Relaxed surfaces of Ga7N6 (R3m)

Miller indices refer to the conventional cell with roughly a = 3.2 Å, c = 107.2 Å. A slab's termination, or an adsorbate's site, needn't be the most stable one. Unless it was free, the lattice is the bulk crystal's, which may come from another functional.

A (0001) slab (14 Ga and 12 N atoms), relaxed in r2SCAN with the first 20 atoms held:
26
Lattice="3.1909 0 0 -1.5955 2.7634 0 0 0 47.5135" pbc="T T F"
N 0 1.842 11.502
Ga 0 0 12.146
N 0 0 14.095
Ga 0 1.842 14.737
N 0 1.842 16.686
Ga 0 0 17.327
N 0 0 19.277
Ga 0 1.842 19.917
N 0 1.842 21.867
Ga 0 0 22.507
N 0 0 24.457
Ga 0 1.842 25.097
N 0 1.842 27.047
Ga 0 0 27.687
N 0 0 29.637
Ga 0 1.842 30.277
N 0 1.842 32.227
Ga 0 0 32.867
N 0 0 34.818
Ga 0 1.842 35.457
Ga 0 0 6.928
N 0 0 8.921
Ga 0 1.842 9.549
N 0 1.842 37.417
Ga 0 0 38.114
Ga 0 1.842 40.465
